Relaxed surfaces of BiYK2Te4 (P2/m)

Miller indices refer to the conventional cell with roughly a = 7.8 Å, b = 4.5 Å, c = 8.6 Å, beta = 107.8°. A slab's termination, or an adsorbate's site, needn't be the most stable one. Unless it was free, the lattice is the bulk crystal's, which may come from another functional.

A (111) slab (4 Bi, 8 K, 16 Te and 4 Y atoms), relaxed in r2SCAN+rVV10:
32
Lattice="9.0341 0 0 -0.0021 9.6274 0 0 0 25.7767" pbc="T T F"
Te 4.56 4.234 7.736
Te 8.965 4.219 7.711
K 2.251 6.957 7.832
K 6.752 6.952 7.799
Te 8.956 0.005 8.094
Te 4.57 0.022 8.156
Bi 2.257 2.301 8.221
Y 6.757 2.181 8.296
K 4.51 4.814 11.143
K 9.021 4.836 11.122
Te 2.265 2.157 11.162
Bi 8.959 9.525 11.154
Y 4.508 9.587 11.218
Te 6.749 2.148 11.257
Te 2.277 7.461 11.415
Te 6.726 7.455 11.366
Te 0.069 0.073 14.411
Te 4.518 0.067 14.362
Te 0.046 5.38 14.52
K 2.285 2.713 14.634
Te 4.53 5.37 14.615
Y 2.285 7.568 14.559
Bi 6.868 7.63 14.623
K 6.808 2.691 14.655
Y 0.038 5.347 17.48
Bi 4.538 5.226 17.556
Te 2.225 7.505 17.621
Te 6.873 7.522 17.683
K 4.544 0.571 17.945
K 0.043 0.575 17.977
Te 2.235 3.293 18.041
Te 6.864 3.309 18.066

A (10-1) slab (2 Bi, 4 K, 8 Te and 2 Y atoms), relaxed in r2SCAN+rVV10 with the first 8 atoms held:
16
Lattice="4.4956 0 0 0 9.6656 0 0 0 25.7549" pbc="T T F"
Te 0 0.01 11.113
K 2.248 2.703 11.255
Y 2.248 7.536 11.255
Te 0 5.396 11.398
Te 2.248 7.595 14.357
K 0 0.573 14.544
Bi 0 5.406 14.544
Te 2.248 3.216 14.731
Te 2.248 2.196 7.796
K 0 4.893 7.836
Bi 0 0.14 8.186
Te 2.248 7.514 8.214
Y 2.248 3.194 17.675
Te 0 5.363 17.753
K 2.248 8.121 17.96
Te 0 1.193 18.082

A (001) slab (4 Bi, 8 K, 16 Te and 4 Y atoms), relaxed in r2SCAN+rVV10:
32
Lattice="7.8361 0 0 0 8.9913 0 0 0 31.785" pbc="T T F"
K 5.174 4.689 8.114
K 1.271 2.074 8.221
Te 6.4 2.239 10.05
Te 2.596 4.493 10.11
Te 6.521 6.834 10.104
Te 2.704 8.912 10.134
Bi 7.738 4.533 11.746
Y 3.884 2.212 11.865
Y 3.956 6.737 11.866
Bi 0.112 8.986 11.87
Te 1.346 2.283 13.583
Te 5.194 4.471 13.558
Te 1.343 6.735 13.558
Te 5.224 8.984 13.564
K 2.627 0.012 15.87
K 6.55 2.233 15.894
K 2.627 4.508 15.915
K 6.541 6.729 15.891
Te 3.912 2.239 18.227
Te 0.031 4.488 18.221
Te 3.909 6.779 18.202
Te 0.061 8.967 18.227
Y 1.299 2.242 19.919
Bi 5.143 4.49 19.915
Y 1.37 6.707 19.92
Bi 5.353 0.037 20.039
Te 6.569 2.338 21.681
Te 2.55 4.416 21.651
Te 6.691 6.735 21.735
Te 2.659 8.989 21.675
K 3.984 6.57 23.564
K 0.081 0.193 23.671

A (100) slab (4 Bi, 8 K, 16 Te and 4 Y atoms), relaxed in r2SCAN+rVV10:
32
Lattice="8.5133 0 0 0 8.9913 0 0 0 30.4943" pbc="T T F"
K 4.2 2.067 7.941
Bi 8.434 4.56 8.327
Te 7.252 2.24 9.536
Te 7.275 6.817 9.556
Te 2.454 4.497 9.729
Te 2.493 8.982 9.817
Y 1.227 2.142 11.497
K 5.503 4.549 11.504
Y 1.222 6.85 11.488
K 5.41 8.967 11.553
Te 8.506 4.498 13.203
Te 8.428 0.001 13.263
Te 3.631 2.288 13.432
Te 3.626 6.723 13.447
K 6.631 2.25 15.241
Bi 2.371 4.5 15.191
Bi 2.382 0.005 15.303
K 6.635 6.745 15.254
Te 1.127 2.227 17.047
Te 1.121 6.784 17.063
Te 4.838 4.496 17.231
Te 4.76 0.002 17.291
K 7.856 4.472 18.941
K 7.763 0.054 18.99
Y 3.53 2.355 19.006
Y 3.525 6.638 18.997
Te 2.259 4.487 20.678
Te 2.298 0.001 20.766
Te 5.991 2.321 20.939
Te 6.013 6.735 20.958
Bi 4.832 0.064 22.167
K 0.552 6.563 22.553
